Relaxed surfaces of Sr12O16CsTl6Na (P3m1)

Miller indices refer to the conventional cell with roughly a = 7.2 Å, c = 15.6 Å. A slab's termination, or an adsorbate's site, needn't be the most stable one. Unless it was free, the lattice is the bulk crystal's, which may come from another functional.

A (0001) slab (1 Cs, 1 Na, 16 O, 12 Sr and 6 Tl atoms), relaxed in r2SCAN+rVV10 with the first 12 atoms held:
36
Lattice="7.2321 0 0 -3.616 6.2632 0 0 0 28.7332" pbc="T T F"
O 1.811 1.046 12.543
O 5.421 1.046 12.543
O 3.616 4.172 12.543
O 0 4.175 12.553
Sr 3.616 0.006 14.049
Sr 1.813 3.129 14.049
Sr 5.419 3.129 14.049
Sr 0 0 14.059
O 0 2.07 15.516
O 3.616 2.088 15.544
O -1.823 5.228 15.516
O 1.823 5.228 15.516
Tl 1.82 1.051 8.161
Tl 5.412 1.051 8.161
Tl 3.616 4.162 8.161
Na 0 4.175 8.483
O 3.616 0.007 9.616
O 1.814 3.128 9.616
O 5.418 3.128 9.616
O 0 0 9.676
Sr 3.616 2.088 11.043
Sr 0 2.086 11.062
Sr -1.81 5.22 11.062
Sr 1.81 5.22 11.062
Sr 1.823 1.053 17.037
Sr 5.409 1.053 17.037
Sr 0 4.175 16.961
Sr 3.616 4.158 17.037
O 0 0 18.418
O -1.74 3.171 18.436
O 1.74 3.171 18.436
O 0 6.184 18.436
Tl 0 2.135 19.861
Tl -1.767 5.196 19.861
Tl 1.767 5.196 19.861
Cs 3.616 2.088 20.626

A (11-20) slab (3 Cs, 3 Na, 48 O, 36 Sr and 18 Tl atoms), relaxed in r2SCAN+rVV10:
108
Lattice="12.5263 0 0 0 15.5717 0 0 0 27.2558" pbc="T T F"
Tl 4.791 5.562 8.099
Tl 1.557 9.827 8.1
Sr 0.884 2.924 8.337
Sr 9.389 15.553 8.346
O 11.401 1.483 8.435
O 2.888 4.341 8.398
Sr 5.369 12.519 8.388
O 7.366 14.029 8.448
O 3.344 11.083 8.517
Cs 8.121 6.414 9.781
Tl 1.81 5.871 9.912
O 5.893 4.528 10.037
Tl 10.834 9.732 10.017
Sr 8.449 12.604 10.039
Sr 12.459 0.066 10.068
O 8.382 1.372 10.064
O 1.899 1.596 10.08
Sr 10.363 2.921 10.057
Sr 3.996 2.974 10.061
O 12.448 4.343 10.063
O 6.385 11.217 10.148
Sr 2.249 12.509 10.098
O 4.319 13.925 10.075
O 10.396 14.191 10.086
Sr 6.325 15.471 10.056
Na 4.412 9.942 10.185
O 0.228 11.038 10.162
Sr 3.127 0.004 11.721
O 5.195 1.461 11.739
Sr 7.205 3.033 11.667
Tl 7.438 9.71 11.719
O 11.44 1.5 11.84
O 3.106 4.342 11.802
O 9.307 4.412 11.78
Tl 4.981 5.878 11.775
Tl 11.295 5.857 11.796
O 9.582 11.082 11.759
Sr 11.573 12.62 11.751
O 1.087 14.091 11.754
Sr 9.379 0.007 11.891
Sr 0.975 3.051 11.906
Tl 1.206 9.698 11.92
O 3.208 11.155 11.898
Sr 5.312 12.583 11.906
O 7.37 14.043 11.855
Sr 0.025 0.017 13.628
Sr 6.239 0.051 13.628
O 2.079 1.468 13.628
O 8.247 1.528 13.628
Sr 4.132 2.985 13.628
Sr 10.279 3.005 13.628
O 6.212 4.383 13.628
O 12.255 4.472 13.628
Tl 8.167 5.866 13.628
Cs 1.949 6.473 13.628
Tl 4.302 9.655 13.628
Na 10.594 9.985 13.628
O 6.434 11.102 13.628
O 0.1 11.196 13.628
Sr 8.482 12.539 13.628
Sr 2.139 12.634 13.628
O 10.514 14.043 13.628
O 4.184 14.132 13.628
Sr 0.975 3.051 15.35
Tl 1.206 9.698 15.335
Sr 5.312 12.583 15.35
Sr 9.379 0.007 15.364
O 11.44 1.5 15.415
O 3.208 11.155 15.358
O 7.37 14.043 15.401
Sr 3.127 0.004 15.535
O 5.195 1.461 15.517
O 3.106 4.342 15.454
O 9.307 4.412 15.476
Tl 4.981 5.878 15.481
Tl 11.295 5.857 15.46
Tl 7.438 9.71 15.537
O 9.582 11.082 15.497
Sr 11.573 12.62 15.505
O 1.087 14.091 15.502
Sr 7.205 3.033 15.588
Na 4.412 9.942 17.071
O 0.228 11.038 17.094
O 6.385 11.217 17.108
Sr 12.459 0.066 17.188
O 8.382 1.372 17.192
O 1.899 1.596 17.176
Sr 10.363 2.921 17.199
Sr 3.996 2.974 17.195
O 12.448 4.343 17.193
O 5.893 4.528 17.219
Tl 10.834 9.732 17.239
Sr 2.249 12.509 17.158
Sr 8.449 12.604 17.217
O 4.319 13.925 17.18
O 10.396 14.191 17.17
Sr 6.325 15.471 17.2
Tl 1.81 5.871 17.344
Cs 8.121 6.414 17.475
O 3.344 11.083 18.739
O 11.401 1.483 18.82
O 7.366 14.029 18.808
Sr 0.884 2.924 18.919
O 2.888 4.341 18.858
Sr 5.369 12.519 18.868
Sr 9.389 15.553 18.91
Tl 4.791 5.562 19.157
Tl 1.557 9.827 19.156

A (01-13) slab (3 Cs, 3 Na, 48 O, 36 Sr and 18 Tl atoms), relaxed in r2SCAN+rVV10 with the first 45 atoms held:
108
Lattice="7.2321 0 0 -3.616 24.4034 0 0 0 30.0303" pbc="T T F"
O 3.616 7.624 12.61
O 0 7.671 12.681
Sr 1.794 5.923 13.014
Sr 5.438 5.923 13.014
Sr 0 20.88 12.974
Sr 3.616 20.891 12.955
O -1.805 19.163 13.413
O 1.805 19.163 13.413
O 0 4.163 13.514
O 3.616 4.159 13.547
Cs 3.616 12.176 13.661
Na 3.616 17.607 13.652
Tl 0 17.444 13.847
Sr 1.803 2.408 14.001
Sr 5.429 2.408 14.001
Tl 0 11.716 14.134
O 0 0.644 14.495
O 3.616 0.648 14.485
O 1.738 9.988 14.602
O 5.494 9.988 14.602
Sr 3.616 8.353 15.028
Sr -1.805 23.307 14.957
Sr 1.805 23.307 14.957
Sr 0 8.289 15.08
O 0 21.569 15.408
O 3.616 21.598 15.38
O 1.823 6.55 15.528
O 5.409 6.55 15.528
Tl -1.809 19.856 15.846
Tl 1.809 19.856 15.846
Sr 0 4.812 15.993
Sr 3.616 4.823 15.99
Tl -1.854 14.187 16.183
Tl 1.854 14.187 16.183
O 1.805 3.051 16.49
O 5.427 3.051 16.49
O 0 12.447 16.606
O 3.616 12.493 16.677
Sr 0 1.299 16.971
Sr 3.616 1.31 16.951
Sr 1.822 10.746 17.011
Sr 5.41 10.746 17.011
O -1.812 23.985 17.41
O 1.812 23.985 17.41
Na 0 22.429 17.649
Tl 1.841 4.26 8.069
Tl 5.391 4.26 8.069
O 3.616 2.641 8.711
O 0 2.658 8.727
Sr 1.801 0.988 9.089
Sr 5.431 0.988 9.089
Cs 0 7.258 9.537
O 3.616 23.649 9.622
O 0 23.653 9.626
Sr -1.806 21.969 10.02
Sr 1.806 21.969 10.02
Tl 3.616 6.769 10.073
O 1.887 5.14 10.6
O 5.346 5.14 10.6
O 0 20.193 10.57
O 3.616 20.193 10.563
Sr 0 3.54 11.018
Sr -1.812 18.549 10.976
Sr 1.812 18.549 10.976
Sr 3.616 3.447 11.062
O 0 16.837 11.446
O 1.797 1.67 11.51
O 5.435 1.67 11.51
O 3.616 16.788 11.526
Tl -1.804 15.183 11.668
Tl 1.804 15.183 11.668
Sr 0 24.381 12.017
Sr 3.616 24.394 12.017
Tl 1.768 9.325 12.168
Tl 5.464 9.325 12.168
O -1.807 22.585 12.456
O 1.807 22.585 12.456
O 3.616 9.025 17.535
O 0 9.023 17.555
Tl 3.616 22.357 17.942
Sr 1.809 7.234 17.992
Sr 5.423 7.234 17.992
Cs 0 17.003 18.111
O 0 5.509 18.495
O 3.616 5.516 18.492
O -1.899 14.734 18.513
O 1.899 14.734 18.513
Tl 3.616 16.323 18.553
Sr 1.82 3.738 18.962
Sr 5.412 3.738 18.962
Sr 0 13.112 19.019
Sr 3.616 13.004 19.09
O 3.616 2.014 19.336
O 0 2.002 19.411
O 1.783 11.384 19.434
O 5.449 11.384 19.434
Tl 1.824 0.346 19.917
Tl 5.409 0.346 19.917
Sr 3.616 9.622 19.976
Sr 0 9.652 19.973
O 1.808 7.934 20.381
O 5.424 7.934 20.381
Sr 0 6.199 20.933
Sr 3.616 6.207 20.931
O 1.837 4.518 21.287
O 5.395 4.518 21.287
Na 0 3.054 21.61
Tl 3.616 2.991 21.968

A (01-12) slab (3 Cs, 3 Na, 48 O, 36 Sr and 18 Tl atoms), relaxed in r2SCAN+rVV10 with the first 36 atoms held:
108
Lattice="7.2321 0 0 0 19.9847 0 0 0 29.3831" pbc="T T F"
O 3.616 7.347 13.137
Tl 1.762 9.138 13.07
Tl 5.47 9.138 13.07
Sr 1.794 5.6 13.193
Sr 5.438 5.6 13.193
O 0 7.379 13.216
O 0 3.775 13.331
O 3.616 3.765 13.362
Sr 1.803 1.958 13.457
Sr 5.429 1.958 13.457
O 0 0.131 13.588
O 3.616 0.136 13.579
Sr 1.812 18.318 13.692
Sr 5.421 18.318 13.692
O 3.616 16.525 13.787
O 0 16.559 13.765
Tl 1.808 14.759 13.874
Tl 5.425 14.759 13.874
Cs 3.616 11.597 15.077
Tl 0 11.051 15.449
O 1.738 9.265 15.561
O 5.494 9.265 15.561
Sr 0 7.504 15.69
Sr 3.616 7.578 15.652
O 1.823 5.711 15.781
O 5.409 5.711 15.781
Sr 0 3.915 15.89
Sr 3.616 3.927 15.888
O 1.805 2.091 16.024
O 5.427 2.091 16.024
Sr 0 0.278 16.144
Sr 3.616 0.292 16.128
Na 3.616 16.92 16.154
O 1.805 18.492 16.231
O 5.428 18.492 16.231
Tl 0 16.721 16.313
Tl 1.843 4.958 8.012
Tl 5.389 4.958 8.012
O 3.616 3.245 8.316
O 0 3.261 8.337
Sr 1.801 1.545 8.357
Sr 5.431 1.545 8.357
O 0 19.725 8.534
O 3.616 19.728 8.541
Sr 1.81 17.983 8.589
Sr 5.422 17.983 8.589
O 0 16.155 8.78
O 3.616 16.154 8.778
Sr 1.803 14.434 8.866
Sr 5.429 14.434 8.866
Tl 1.806 11.01 9.045
Tl 5.426 11.01 9.045
O 3.616 12.675 9.061
O 0 12.624 9.152
Cs 0 7.564 10.065
Tl 3.616 7.029 10.485
O 1.89 5.316 10.674
O 5.342 5.316 10.674
Sr 3.616 3.565 10.781
Sr 0 3.661 10.757
O 1.797 1.74 10.87
O 5.435 1.74 10.87
Sr 0 19.974 11.026
Sr 3.616 19.963 11.023
O 1.805 18.126 11.11
O 5.427 18.126 11.11
O 1.824 14.581 11.326
O 5.408 14.581 11.326
Sr 0 16.367 11.263
Sr 3.616 16.362 11.274
Na 0 13.071 11.432
Tl 3.616 12.864 11.523
Tl 1.865 13.055 17.992
Tl 5.367 13.055 17.992
Sr 1.818 9.513 18.08
Sr 5.414 9.513 18.08
O 0 11.302 18.074
O 3.616 7.712 18.236
O 3.616 11.286 18.163
Sr 1.809 5.876 18.334
Sr 5.423 5.876 18.334
O 0 7.705 18.257
O 0 4.065 18.483
O 3.616 4.074 18.479
O 3.616 0.445 18.604
Sr 1.821 2.252 18.582
Sr 5.411 2.252 18.582
O 0 0.442 18.669
Tl 1.823 18.704 18.779
Tl 5.409 18.704 18.779
O 1.901 13.1 20.408
O 5.331 13.1 20.408
Cs 0 15.441 20.378
Sr 0 11.439 20.548
O 1.784 9.616 20.585
O 5.449 9.616 20.585
Sr 3.616 11.299 20.598
O 1.807 6.053 20.813
O 5.425 6.053 20.813
Sr 0 7.843 20.762
Sr 3.616 7.814 20.754
Tl 3.616 14.643 20.802
Na 0 1.045 21.027
O 1.842 2.526 21.016
O 5.39 2.526 21.016
Sr 0 4.264 21.005
Sr 3.616 4.271 21.007
Tl 3.616 0.902 21.38
